Relaxed structures from a DFT study of these cases:
- HfCl4 adsorbed on a full inhibitor layer of tris(dimethylamino)(methyl)silane (bound by SiMe(NMe2)3 + H* → SiC5H15N2* + C2H7N; 1.4 per nm²) on amorphous SiO2 with 4.1 OH per nm²
- the reaction O-H* + HfCl4 → O-HfCl3* + HCl at a full inhibitor layer of tris(dimethylamino)(methyl)silane (bound by SiMe(NMe2)3 + H* → SiC5H15N2* + C2H7N; 1.4 per nm²) on amorphous SiO2 with 4.1 OH per nm²
- the reaction O-[C5H15N2Si]* + HfCl4 → O-HfCl3* + [C5H15N2Si]Cl at a full inhibitor layer of tris(dimethylamino)(methyl)silane (bound by SiMe(NMe2)3 + H* → SiC5H15N2* + C2H7N; 1.4 per nm²) on amorphous SiO2 with 4.1 OH per nm²
- HfCl4 adsorbed on a full inhibitor layer of tris(dimethylamino)(methyl)silane (bound by SiMe(NMe2)3 + H* → SiC5H15N2* + C2H7N; 1.4 per nm²), less one molecule per cell, on amorphous SiO2 with 4.1 OH per nm²
- the reaction O-H* + HfCl4 → O-HfCl3* + HCl at a full inhibitor layer of tris(dimethylamino)(methyl)silane (bound by SiMe(NMe2)3 + H* → SiC5H15N2* + C2H7N; 1.4 per nm²), less one molecule per cell, on amorphous SiO2 with 4.1 OH per nm²
- the reaction O-[C5H15N2Si]* + HfCl4 → O-HfCl3* + [C5H15N2Si]Cl at a full inhibitor layer of tris(dimethylamino)(methyl)silane (bound by SiMe(NMe2)3 + H* → SiC5H15N2* + C2H7N; 1.4 per nm²), less one molecule per cell, on amorphous SiO2 with 4.1 OH per nm²

They can include metastable forms and reference structures, such as a clean host or a free molecule. Learned potentials proposed many of the starting structures, and made any amorphous part.

A slab (C10H40N4O60Si31), relaxed in r2SCAN+rVV10 with the first 34 atoms held:
145
Lattice="12.0481 0 0 -0.1842 12.0409 0 0 0 27.5" pbc="T T F"
H 6.495 8.504 6
H 1.397 2.37 6.221
H 5.891 4.253 6.189
H 11.44 11.547 6.235
O 0.269 11.591 6.618
O 0.771 2.226 6.933
O 8.161 3.645 7.092
H 10.633 4.226 7.212
Si 6.606 3.958 7.436
Si 6.571 8.685 7.449
Si 0.771 0.764 7.654
O 7.192 10.182 7.743
H 2.94 4.14 7.884
Si 9.444 3.98 8.027
O 5.941 2.668 8.148
O 7.549 7.546 8.092
O 5.076 8.57 8.086
O 2.237 0.405 8.21
O 6.488 5.182 8.481
O 9.145 0.083 8.704
O 11.695 0.874 8.784
O 9.067 5.368 8.81
O 3.884 10.753 8.875
O 9.703 2.679 8.951
Si 7.654 6.183 8.968
Si 7.948 10.878 9
Si 3.326 0.06 9.347
Si 10.2 1.178 9.301
Si 4.285 9.267 9.312
O 8.806 9.659 9.647
O 2.968 8.441 9.835
O 6.863 11.426 10.101
O 5.329 9.28 10.562
O 2.308 11.819 10.685
Si 3.031 4.29 9.32
O 3.053 5.887 9.436
O 4.473 1.16 9.66
Si 5.367 2.508 9.662
O 4.391 3.74 9.996
O 1.812 3.577 10.114
Si 2.857 7.011 10.546
O 7.345 6.406 10.55
O 6.55 2.616 10.773
O 10.353 1.104 10.903
O 1.396 6.754 11.206
Si 9.172 9.491 11.222
O 11.753 3.28 11.532
O 10.635 10.067 11.509
Si 1.323 3.301 11.635
O 4.126 7.03 11.57
O 9.026 7.966 11.7
Si 7.083 11.498 11.718
O 9.054 3.191 11.753
Si 10.467 2.38 11.904
Si 4.972 8.39 11.914
O 7.963 0.866 12.049
Si 7.622 2.442 11.974
Si 7.697 7.079 11.976
Si 1.99 0.277 12.13
O 8.111 10.328 12.104
O 1.97 1.911 12.195
O 0.301 11.822 12.357
O 6.408 7.942 12.506
O 1.766 4.563 12.585
Si 1.171 6.085 12.669
O 5.826 11.375 12.737
Si 11.371 10.641 12.824
O 4.008 9.236 12.895
O 8.059 6.068 13.193
O 11.712 6.017 13.269
O 2.712 11.582 13.253
O 10.73 1.875 13.405
O 0.135 9.366 13.395
O 7.1 2.831 13.457
O 1.884 7.196 13.634
O 10.338 11.302 13.898
H 4.119 6.265 13.968
Si 3.331 10.254 13.963
H 5.53 5.238 14.246
Si 1.063 8.432 14.335
Si 5.899 11.382 14.397
Si 10.27 0.768 14.492
H 7.38 9.668 14.618
H 3.918 4.678 14.711
C 4.575 5.557 14.662
Si 8.44 6.483 14.722
O 8.733 1.101 14.832
Si 7.355 1.961 14.829
H 1.402 2.613 14.84
O 8.398 8.123 14.785
O 6.177 0.855 14.948
H 2.998 1.846 14.855
Si 11.503 6.157 14.903
O 2.223 9.448 14.856
O 4.498 10.771 14.94
O 7.15 10.547 14.955
O 9.919 6.018 15.173
O 0.021 7.66 15.331
H 9.109 8.554 15.27
C 2.224 2.297 15.485
O 0.304 5.068 15.695
O 7.404 5.794 15.745
O 11.158 0.941 15.808
H 2.65 3.203 15.941
H 7.36 3.913 15.948
N 4.755 6.152 15.974
O 7.326 2.954 16.089
H 0.01 4.228 16.164
H 3.08 7.435 16.158
N 1.764 1.347 16.483
H 3.605 0.351 16.618
H 2.767 5.742 16.571
C 3.516 6.544 16.622
Si 6.206 6.201 16.848
H 6.605 8.641 16.779
H 9.7 2.842 16.939
Si 0.141 1.383 16.987
C 2.852 0.797 17.273
N 11.761 3.051 17.361
H 4.479 4.047 17.367
H 10.163 4.404 17.619
C 6.618 7.87 17.551
C 10.353 3.326 17.663
H 3.691 6.773 17.677
H 2.489 0.021 17.947
H 3.356 1.569 17.876
H 7.602 7.892 18.025
H 5.7 2.983 18.071
H 1.632 3.45 18.139
N 6.164 5.043 18.103
C 5.207 3.957 18.173
H -0.05 11.269 18.189
H 5.886 8.147 18.314
C 11.913 0.257 18.433
C 0.586 3.657 18.374
H 0.45 4.742 18.378
H 10.854 0.264 18.701
H 10.074 2.979 18.668
H 7.751 3.988 19.004
H 7.922 5.75 19.013
H 4.668 3.973 19.131
C 7.202 4.935 19.106
H 0.437 0.555 19.313
H 0.371 3.281 19.383
H 6.784 4.97 20.121

A slab (C10Cl4H40HfN4O60Si31), relaxed in r2SCAN+rVV10 with the first 34 atoms held:
150
Lattice="12.0481 0 0 -0.1842 12.0409 0 0 0 27.5" pbc="T T F"
H 6.495 8.504 6
H 1.397 2.37 6.221
H 5.891 4.253 6.189
H 11.44 11.547 6.235
O 0.269 11.591 6.618
O 0.771 2.226 6.933
O 8.161 3.645 7.092
H 10.633 4.226 7.212
Si 6.606 3.958 7.436
Si 6.571 8.685 7.449
Si 0.771 0.764 7.654
O 7.192 10.182 7.743
H 2.94 4.14 7.884
Si 9.444 3.98 8.027
O 5.941 2.668 8.148
O 7.549 7.546 8.092
O 5.076 8.57 8.086
O 2.237 0.405 8.21
O 6.488 5.182 8.481
O 9.145 0.083 8.704
O 11.695 0.874 8.784
O 9.067 5.368 8.81
O 3.884 10.753 8.875
O 9.703 2.679 8.951
Si 7.654 6.183 8.968
Si 7.948 10.878 9
Si 3.326 0.06 9.347
Si 10.2 1.178 9.301
Si 4.285 9.267 9.312
O 8.806 9.659 9.647
O 2.968 8.441 9.835
O 6.863 11.426 10.101
O 5.329 9.28 10.562
O 2.308 11.819 10.685
Si 3.026 4.299 9.317
O 3.065 5.895 9.436
O 4.473 1.159 9.662
Si 5.358 2.513 9.655
O 4.378 3.738 9.995
O 1.801 3.595 10.106
O 7.32 6.419 10.534
Si 2.861 7.013 10.55
O 6.549 2.644 10.746
O 10.348 1.103 10.903
O 1.395 6.763 11.193
Si 9.205 9.483 11.211
O 11.74 3.291 11.5
O 10.67 10.051 11.514
Si 1.307 3.316 11.624
O 4.13 7.039 11.576
O 9.048 3.204 11.731
O 9.034 7.958 11.677
Si 7.117 11.487 11.737
Si 10.459 2.396 11.883
Si 7.613 2.462 11.944
Si 4.979 8.396 11.918
O 7.944 0.887 12.004
Si 7.702 7.074 11.952
Si 1.985 0.29 12.125
O 8.182 10.348 12.105
O 1.96 1.923 12.176
O 0.293 11.842 12.358
O 6.425 7.955 12.502
O 1.727 4.577 12.58
Si 1.143 6.106 12.659
Si 11.389 10.646 12.83
O 4.03 9.255 12.901
O 5.981 11.291 12.89
O 8.057 6.019 13.122
O 11.675 6.082 13.227
O 2.703 11.583 13.244
O 10.73 1.902 13.387
O 7.072 2.851 13.414
O 0.143 9.392 13.437
O 1.882 7.2 13.623
O 10.357 11.324 13.925
Si 3.327 10.263 13.964
H 5.463 5.143 14.053
H 4.3 6.491 14.064
H 3.732 4.831 14.214
Si 1.071 8.424 14.354
Si 10.252 0.824 14.482
C 4.54 5.513 14.499
Si 5.906 11.411 14.544
H 7.597 8.666 14.56
O 8.677 1.059 14.718
H 2.885 1.868 14.741
Si 8.379 6.486 14.657
Si 7.341 2 14.791
O 8.353 8.102 14.755
H 1.396 2.824 14.873
Si 11.448 6.181 14.868
O 2.242 9.435 14.861
O 6.127 0.936 14.953
O 4.467 10.799 14.955
O 9.861 6.072 15.129
O 0.03 7.648 15.335
C 2.21 2.371 15.441
H 9.935 10.281 15.382
O 6.995 10.592 15.429
O 0.224 5.029 15.582
O 7.329 5.733 15.633
O 11.071 1.038 15.83
H 7.439 3.981 15.812
H 2.782 3.183 15.914
N 4.651 5.572 15.947
O 7.424 3.029 16.012
H -0.045 4.232 16.162
H 2.57 5.406 16.247
H 5.704 8.422 16.229
H 3.474 0.3 16.445
N 1.706 1.427 16.424
H 3.179 7.06 16.368
C 3.416 6.007 16.59
Cl 9.872 9.922 16.645
Si 6.095 6.041 16.716
H 9.679 3.032 16.945
Si 0.104 1.48 16.983
C 6.212 7.887 17.037
H 7.283 8.125 17.048
C 2.785 0.776 17.146
N 11.751 3.161 17.345
Hf 7.289 10.587 17.421
H 4.975 3.631 17.621
H 3.372 1.491 17.743
C 10.355 3.476 17.673
H 10.209 4.561 17.656
H 3.497 5.901 17.675
H 2.406 0.005 17.815
Cl 8.217 0.675 17.935
H 5.751 8.14 17.99
H 1.645 3.503 18.099
N 6.254 5.196 18.171
Cl 5.12 10.903 18.202
H -0.021 11.397 18.247
C 0.61 3.757 18.337
H 0.514 4.846 18.314
C 5.632 3.911 18.444
C 11.938 0.391 18.461
H 6.384 3.121 18.556
H 10.076 3.112 18.67
H 10.894 0.392 18.779
H 7.629 6.578 18.975
C 7.186 5.607 19.204
H 0.502 0.732 19.299
H 8.001 4.88 19.315
Cl 8.214 9.403 19.277
H 0.387 3.413 19.354
H 5.044 3.962 19.369
H 6.682 5.695 20.174

A slab (C10Cl3H39HfN4O60Si31), relaxed in r2SCAN+rVV10 with the first 34 atoms held:
148
Lattice="12.0481 0 0 -0.1842 12.0409 0 0 0 27.5" pbc="T T F"
H 6.495 8.504 6
H 1.397 2.37 6.221
H 5.891 4.253 6.189
H 11.44 11.547 6.235
O 0.269 11.591 6.618
O 0.771 2.226 6.933
O 8.161 3.645 7.092
H 10.633 4.226 7.212
Si 6.606 3.958 7.436
Si 6.571 8.685 7.449
Si 0.771 0.764 7.654
O 7.192 10.182 7.743
H 2.94 4.14 7.884
Si 9.444 3.98 8.027
O 5.941 2.668 8.148
O 7.549 7.546 8.092
O 5.076 8.57 8.086
O 2.237 0.405 8.21
O 6.488 5.182 8.481
O 9.145 0.083 8.704
O 11.695 0.874 8.784
O 9.067 5.368 8.81
O 3.884 10.753 8.875
O 9.703 2.679 8.951
Si 7.654 6.183 8.968
Si 7.948 10.878 9
Si 3.326 0.06 9.347
Si 10.2 1.178 9.301
Si 4.285 9.267 9.312
O 8.806 9.659 9.647
O 2.968 8.441 9.835
O 6.863 11.426 10.101
O 5.329 9.28 10.562
O 2.308 11.819 10.685
Si 3.023 4.297 9.32
O 3.053 5.893 9.447
O 4.474 1.16 9.662
Si 5.36 2.514 9.658
O 4.38 3.741 9.993
O 1.804 3.586 10.113
O 7.329 6.411 10.542
Si 2.853 7.016 10.558
O 6.547 2.649 10.758
O 10.347 1.099 10.902
O 1.393 6.765 11.216
Si 9.197 9.489 11.215
O 11.742 3.281 11.509
O 10.667 10.036 11.506
Si 1.308 3.308 11.631
O 4.127 7.045 11.58
O 9.058 3.202 11.734
O 9.022 7.968 11.697
Si 7.111 11.497 11.725
Si 10.464 2.381 11.895
Si 7.623 2.464 11.949
Si 4.973 8.403 11.92
O 7.949 0.887 12.002
Si 7.695 7.076 11.96
Si 1.977 0.283 12.123
O 8.159 10.346 12.107
O 1.96 1.917 12.186
O 0.291 11.825 12.335
O 6.419 7.962 12.508
O 1.728 4.569 12.588
Si 1.146 6.097 12.68
Si 11.395 10.624 12.825
O 5.926 11.328 12.83
O 4.031 9.255 12.914
O 8.049 6.067 13.17
O 2.692 11.576 13.245
O 11.681 6.067 13.261
O 10.732 1.883 13.396
O 7.104 2.847 13.431
O 0.185 9.367 13.389
O 1.895 7.181 13.648
H 4.234 6.081 13.879
O 10.369 11.294 13.896
H 5.561 4.91 14.026
Si 3.312 10.261 13.969
H 3.884 4.377 14.175
C 4.581 5.189 14.412
Si 1.075 8.418 14.355
H 7.659 8.651 14.366
Si 10.273 0.761 14.47
Si 5.871 11.433 14.475
O 8.694 1.01 14.697
Si 8.361 6.495 14.718
H 2.95 1.729 14.787
Si 7.385 1.971 14.793
O 6.142 0.932 14.945
H 1.487 2.722 14.926
Si 11.443 6.192 14.9
O 8.22 8.104 14.926
O 2.244 9.428 14.876
O 4.454 10.823 14.951
O 9.855 6.103 15.163
O 0.032 7.658 15.345
O 6.987 10.548 15.263
C 2.283 2.236 15.493
O 0.205 5.044 15.642
O 7.345 5.673 15.677
O 11.099 0.983 15.814
N 4.637 5.401 15.848
H 7.521 3.92 15.876
H 2.874 3.021 15.987
O 7.496 2.962 16.043
H 2.552 5.18 16.076
H -0.049 4.216 16.166
H 3.102 6.853 16.155
H 5.956 8.286 16.19
C 3.365 5.819 16.425
N 1.743 1.289 16.453
H 3.545 0.22 16.555
Si 6.033 5.881 16.683
Si 0.127 1.381 16.98
H 9.721 2.923 17.009
C 5.983 7.699 17.115
C 2.792 0.64 17.225
Hf 7.383 10.286 17.154
N 11.802 3.066 17.356
H 3.401 5.754 17.517
H 4.775 3.532 17.606
Cl 8.414 0.313 17.75
C 10.413 3.37 17.72
H 10.257 4.455 17.712
H 5.093 7.932 17.696
H 6.863 7.921 17.73
H 2.208 11.866 17.826
H 3.308 1.343 17.896
Cl 9.18 8.986 17.95
H 1.71 3.418 18.066
N 6.205 4.974 18.105
H -0.171 11.264 18.169
C 0.678 3.649 18.338
H 0.566 4.737 18.348
C 11.927 0.273 18.44
H 6.223 2.88 18.381
C 5.521 3.723 18.377
Cl 5.453 10.585 18.437
H 10.162 3.002 18.724
H 10.913 0.376 18.828
H 7.809 6.163 18.788
H 7.981 4.434 19.103
C 7.259 5.26 19.061
H 0.577 0.505 19.247
H 0.489 3.276 19.353
H 5.022 3.762 19.354
H 6.855 5.403 20.071

A slab (C10H40N4O60Si31), relaxed in r2SCAN+rVV10 with the first 34 atoms held:
145
Lattice="12.0481 0 0 -0.1842 12.0409 0 0 0 27.5" pbc="T T F"
H 6.495 8.504 6
H 1.397 2.37 6.221
H 5.891 4.253 6.189
H 11.44 11.547 6.235
O 0.269 11.591 6.618
O 0.771 2.226 6.933
O 8.161 3.645 7.092
H 10.633 4.226 7.212
Si 6.606 3.958 7.436
Si 6.571 8.685 7.449
Si 0.771 0.764 7.654
O 7.192 10.182 7.743
H 2.94 4.14 7.884
Si 9.444 3.98 8.027
O 5.941 2.668 8.148
O 7.549 7.546 8.092
O 5.076 8.57 8.086
O 2.237 0.405 8.21
O 6.488 5.182 8.481
O 9.145 0.083 8.704
O 11.695 0.874 8.784
O 9.067 5.368 8.81
O 3.884 10.753 8.875
O 9.703 2.679 8.951
Si 7.654 6.183 8.968
Si 7.948 10.878 9
Si 3.326 0.06 9.347
Si 10.2 1.178 9.301
Si 4.285 9.267 9.312
O 8.806 9.659 9.647
O 2.968 8.441 9.835
O 6.863 11.426 10.101
O 5.329 9.28 10.562
O 2.308 11.819 10.685
Si 3.023 4.288 9.319
O 3.044 5.886 9.429
O 4.473 1.161 9.661
Si 5.365 2.513 9.667
O 4.383 3.742 9.994
O 1.806 3.57 10.115
O 7.341 6.404 10.547
Si 2.855 7.008 10.541
O 6.526 2.629 10.806
O 10.348 1.104 10.904
O 1.396 6.749 11.2
Si 9.174 9.493 11.223
O 11.749 3.269 11.545
O 10.638 10.066 11.514
Si 1.319 3.295 11.637
O 4.131 7.021 11.558
O 9.041 3.198 11.74
O 9.023 7.968 11.682
Si 7.084 11.503 11.712
Si 10.45 2.384 11.901
Si 4.978 8.378 11.907
O 7.954 0.873 12.039
Si 7.614 2.451 11.996
Si 7.705 7.07 11.973
Si 1.992 0.271 12.132
O 8.122 10.345 12.109
O 1.971 1.906 12.201
O 0.304 11.817 12.366
O 6.412 7.937 12.503
O 1.759 4.558 12.584
Si 1.167 6.083 12.665
O 5.823 11.38 12.728
Si 11.39 10.618 12.828
O 4.007 9.223 12.884
O 8.078 6.065 13.18
O 11.709 6.034 13.256
O 2.718 11.569 13.253
O 10.677 1.883 13.413
O 0.169 9.348 13.375
O 7.147 2.811 13.507
O 1.904 7.182 13.625
H 4.139 5.977 13.812
O 10.372 11.285 13.918
Si 3.324 10.23 13.953
H 5.546 4.972 14.178
Si 1.075 8.409 14.333
Si 5.862 11.393 14.38
Si 10.269 0.751 14.485
C 4.562 5.277 14.536
H 3.914 4.391 14.554
Si 8.444 6.559 14.705
H 7.777 8.767 14.729
O 8.687 0.915 14.783
O 8.538 8.168 14.782
O 6.131 0.866 14.924
H 2.999 1.708 14.858
Si 7.381 1.91 14.863
H 1.444 2.557 14.865
Si 11.478 6.167 14.892
O 2.231 9.43 14.861
O 7.069 10.458 14.947
O 4.501 10.733 14.934
H 7.944 10.864 14.91
O 9.903 6.026 15.16
O 0.049 7.642 15.335
C 2.246 2.177 15.5
O 0.289 5.057 15.658
O 7.377 5.912 15.711
O 11.096 0.99 15.826
N 4.667 5.884 15.853
H 2.717 3.046 15.985
H 3.045 7.242 16
H 0.017 4.22 16.125
O 7.554 2.776 16.178
H 2.628 5.55 16.289
C 3.406 6.306 16.438
N 1.735 1.219 16.466
H 3.536 0.151 16.584
H 6.988 3.493 16.605
Si 6.108 5.992 16.725
Si 0.123 1.347 16.996
H 9.767 2.961 17.061
H 6.086 8.418 17.134
C 2.789 0.595 17.246
N 11.856 3.028 17.392
H 4.357 3.84 17.445
H 3.513 6.469 17.513
N 6.309 4.549 17.709
H 10.379 4.488 17.697
C 10.487 3.4 17.75
C 6.205 7.53 17.759
H 3.311 1.317 17.893
H 2.203 11.843 17.876
H 1.781 3.316 18.078
C 5.135 3.844 18.208
H 11.857 11.212 18.157
C 0.763 3.607 18.341
H 0.704 4.699 18.306
H 8.245 5.106 18.298
H 7.177 7.601 18.253
C 11.848 0.212 18.425
H 5.396 2.806 18.439
H 5.437 7.562 18.535
H 10.796 0.284 18.713
C 7.383 4.572 18.698
H 10.232 3.088 18.773
H 7.701 3.551 18.932
H 4.728 4.3 19.123
H 0.406 0.456 19.299
H 0.563 3.287 19.374
H 7.072 5.058 19.632

A slab (C10Cl4H40HfN4O60Si31), relaxed in r2SCAN+rVV10 with the first 34 atoms held:
150
Lattice="12.0481 0 0 -0.1842 12.0409 0 0 0 27.5" pbc="T T F"
H 6.495 8.504 6
H 1.397 2.37 6.221
H 5.891 4.253 6.189
H 11.44 11.547 6.235
O 0.269 11.591 6.618
O 0.771 2.226 6.933
O 8.161 3.645 7.092
H 10.633 4.226 7.212
Si 6.606 3.958 7.436
Si 6.571 8.685 7.449
Si 0.771 0.764 7.654
O 7.192 10.182 7.743
H 2.94 4.14 7.884
Si 9.444 3.98 8.027
O 5.941 2.668 8.148
O 7.549 7.546 8.092
O 5.076 8.57 8.086
O 2.237 0.405 8.21
O 6.488 5.182 8.481
O 9.145 0.083 8.704
O 11.695 0.874 8.784
O 9.067 5.368 8.81
O 3.884 10.753 8.875
O 9.703 2.679 8.951
Si 7.654 6.183 8.968
Si 7.948 10.878 9
Si 3.326 0.06 9.347
Si 10.2 1.178 9.301
Si 4.285 9.267 9.312
O 8.806 9.659 9.647
O 2.968 8.441 9.835
O 6.863 11.426 10.101
O 5.329 9.28 10.562
O 2.308 11.819 10.685
Si 2.989 4.284 9.321
O 3.008 5.882 9.436
O 4.478 1.164 9.67
Si 5.355 2.531 9.665
O 4.353 3.744 9.986
O 1.779 3.556 10.123
O 7.337 6.403 10.545
Si 2.856 7.01 10.547
O 6.518 2.737 10.793
O 10.346 1.102 10.905
O 1.407 6.768 11.232
Si 9.194 9.508 11.221
O 10.662 10.055 11.532
O 11.754 3.244 11.606
O 4.141 7.019 11.554
Si 1.323 3.278 11.658
O 9.027 7.979 11.664
Si 7.093 11.505 11.715
O 9.059 3.195 11.807
O 7.899 0.918 11.911
Si 10.457 2.345 11.946
Si 4.984 8.379 11.906
Si 7.6 2.487 11.971
Si 7.712 7.085 11.957
Si 2.001 0.265 12.135
O 8.165 10.381 12.109
O 1.992 1.898 12.223
O 0.318 11.803 12.35
O 6.422 7.944 12.501
O 1.786 4.549 12.583
Si 1.197 6.069 12.681
Si 11.446 10.581 12.84
O 5.883 11.345 12.794
O 4.025 9.214 12.9
O 8.1 6.088 13.171
O 2.723 11.548 13.243
O 11.734 6.031 13.264
O 0.256 9.3 13.316
O 10.695 1.784 13.436
O 7.094 2.79 13.5
O 1.948 7.13 13.672
H 4.335 6.072 13.961
Si 3.326 10.223 13.96
O 10.515 11.214 14.017
H 5.614 4.889 14.3
Si 1.112 8.38 14.336
O 8.555 0.696 14.407
Si 5.872 11.348 14.444
Si 10.182 0.649 14.475
H 3.913 4.461 14.541
C 4.646 5.265 14.631
H 7.948 8.908 14.638
Si 8.5 6.643 14.659
O 8.654 8.238 14.697
Si 7.402 1.79 14.756
Si 11.49 6.175 14.891
O 2.256 9.4 14.877
O 6.114 0.833 14.998
O 7.025 10.365 15.027
O 4.468 10.745 14.96
H 2.364 2.972 15.234
O 9.912 6.043 15.162
H 1.078 0.899 15.325
O 0.062 7.644 15.334
H 3.764 1.904 15.482
O 0.272 5.015 15.633
O 7.387 6.071 15.686
H 7.585 10.715 15.744
O 10.542 1.086 15.975
C 3.001 2.505 15.996
N 4.719 5.727 16.018
H 2.154 11.859 15.953
O 7.865 2.54 16.119
H 3.164 7.175 16.09
C 1.588 0.567 16.237
H 11.895 4.425 16.276
H 2.649 5.498 16.343
H 3.513 3.3 16.543
C 3.445 6.218 16.544
Si 6.156 6.273 16.696
H 5.595 8.627 16.803
H 0.841 0.091 16.87
N 2.196 1.703 16.897
H 4.399 0.359 17.296
Hf 9.227 1.756 17.311
H 7.008 4.227 17.546
C 6.055 7.925 17.506
H 3.495 6.354 17.626
Cl 8.411 11.463 17.648
H 7.04 8.32 17.761
Cl 10.74 3.528 17.908
N 6.715 5.083 18.033
H 8.676 5.885 18.031
C 4.722 0.411 18.336
H 5.793 0.636 18.352
H 5.439 7.924 18.408
H 4.839 4.19 18.452
Si 2.373 1.818 18.58
C 7.911 5.613 18.756
H 4.405 11.457 18.788
N 3.981 1.443 19.049
C 5.636 4.698 18.987
H 0.063 1.188 19.199
Cl 2.123 3.814 19.17
H 7.606 6.486 19.328
H 0.96 11.819 19.253
Cl 8.108 2.18 19.443
H 8.296 4.839 19.416
C 1.065 0.846 19.467
H 5.25 5.599 19.463
H 6.053 4.03 19.738
C 4.403 1.576 20.432
H 1.18 0.98 20.545
H 5.477 1.781 20.485
H 3.87 2.398 20.913
H 4.217 0.659 21.012

A slab (C5Cl3H25HfN2O60Si30), relaxed in r2SCAN+rVV10 with the first 34 atoms held:
126
Lattice="12.0481 0 0 -0.1842 12.0409 0 0 0 27.5" pbc="T T F"
H 6.495 8.504 6
H 1.397 2.37 6.221
H 5.891 4.253 6.189
H 11.44 11.547 6.235
O 0.269 11.591 6.618
O 0.771 2.226 6.933
O 8.161 3.645 7.092
H 10.633 4.226 7.212
Si 6.606 3.958 7.436
Si 6.571 8.685 7.449
Si 0.771 0.764 7.654
O 7.192 10.182 7.743
H 2.94 4.14 7.884
Si 9.444 3.98 8.027
O 5.941 2.668 8.148
O 7.549 7.546 8.092
O 5.076 8.57 8.086
O 2.237 0.405 8.21
O 6.488 5.182 8.481
O 9.145 0.083 8.704
O 11.695 0.874 8.784
O 9.067 5.368 8.81
O 3.884 10.753 8.875
O 9.703 2.679 8.951
Si 7.654 6.183 8.968
Si 7.948 10.878 9
Si 3.326 0.06 9.347
Si 10.2 1.178 9.301
Si 4.285 9.267 9.312
O 8.806 9.659 9.647
O 2.968 8.441 9.835
O 6.863 11.426 10.101
O 5.329 9.28 10.562
O 2.308 11.819 10.685
Si 2.991 4.288 9.323
O 2.993 5.885 9.454
O 4.475 1.167 9.668
Si 5.354 2.532 9.664
O 4.358 3.75 9.983
O 1.785 3.557 10.126
O 7.331 6.411 10.541
Si 2.847 7.018 10.563
O 6.517 2.726 10.793
O 10.363 1.106 10.901
Si 9.173 9.512 11.23
O 1.403 6.788 11.263
O 11.758 3.257 11.602
O 4.129 7.027 11.572
O 10.637 10.061 11.553
Si 1.326 3.285 11.661
O 9.012 7.984 11.686
Si 7.087 11.526 11.71
O 9.069 3.212 11.762
O 7.942 0.92 11.887
Si 10.46 2.359 11.929
Si 4.974 8.387 11.912
Si 7.622 2.486 11.952
Si 7.696 7.084 11.959
Si 1.997 0.272 12.133
O 8.132 10.377 12.117
O 1.992 1.903 12.221
O 0.309 11.811 12.326
O 6.41 7.944 12.507
O 1.782 4.555 12.592
Si 1.19 6.073 12.706
Si 11.455 10.589 12.839
O 5.858 11.428 12.773
O 4.021 9.24 12.897
O 8.074 6.062 13.154
O 11.721 6.032 13.283
O 0.281 9.31 13.299
O 2.698 11.558 13.262
O 10.673 1.804 13.423
O 7.153 2.769 13.489
O 1.939 7.119 13.715
Si 3.318 10.235 13.969
O 10.553 11.226 14.038
Si 1.109 8.392 14.346
O 8.576 0.62 14.405
Si 5.853 11.395 14.428
Si 10.211 0.668 14.479
H 3.939 4.32 14.672
Si 8.415 6.573 14.668
H 7.73 8.789 14.699
Si 7.462 1.776 14.752
O 8.48 8.175 14.778
Si 11.447 6.205 14.901
O 2.257 9.407 14.891
O 6.137 0.869 14.998
H 5.663 4.089 14.965
O 6.999 10.393 15.007
O 4.473 10.761 14.956
H 7.872 10.804 15.056
O 9.865 6.057 15.163
O 0.015 7.682 15.322
C 4.699 4.214 15.453
O 0.217 5.074 15.699
O 7.302 5.922 15.652
O 10.562 1.146 15.963
H 4.469 3.313 16.032
H 2.691 5.897 15.976
O 7.997 2.541 16.06
H 11.83 4.469 16.317
N 4.711 5.409 16.291
H 5.309 8.509 16.278
Si 6.11 6.243 16.69
C 3.394 5.765 16.802
C 5.846 8.018 17.094
H 6.792 8.551 17.214
Hf 9.317 1.856 17.36
H 3.432 6.695 17.371
H 2.99 4.978 17.45
H 8.853 6.063 17.758
H 5.254 8.166 17.998
Cl 10.971 3.443 18.094
H 7.078 4.5 18.065
Cl 8.684 11.677 18.06
N 6.872 5.5 18.238
C 8.181 6.111 18.612
H 8.019 7.147 18.904
H 5.005 5.022 19.1
Cl 7.835 2.679 19.187
C 5.934 5.507 19.393
H 8.608 5.543 19.436
H 5.74 6.537 19.688
H 6.386 4.96 20.218

A molecule (C5ClH15N2Si), relaxed in r2SCAN+rVV10:
24
C5ClH15N2Si
Si -0.632 0.023 0.473
C -1.32 -1.58 1.109
H -0.766 -2.433 0.71
H -2.377 -1.708 0.872
H -1.224 -1.597 2.196
C -1.557 -0.759 -2.029
N -0.639 0.03 -1.231
C -0.104 1.166 -1.959
H -2.431 -0.175 -2.35
H -1.055 -1.125 -2.931
H -1.912 -1.624 -1.471
H -0.901 1.836 -2.308
H 0.459 0.828 -2.837
H 0.568 1.74 -1.321
C 1.29 1.044 2.243
N 0.951 0.418 0.981
C 2.102 -0.193 0.34
H 2.053 1.818 2.092
H 1.697 0.318 2.961
H 0.416 1.515 2.687
H 2.872 0.561 0.134
H 2.559 -0.965 0.974
H 1.813 -0.651 -0.606
Cl -1.864 1.513 1.273
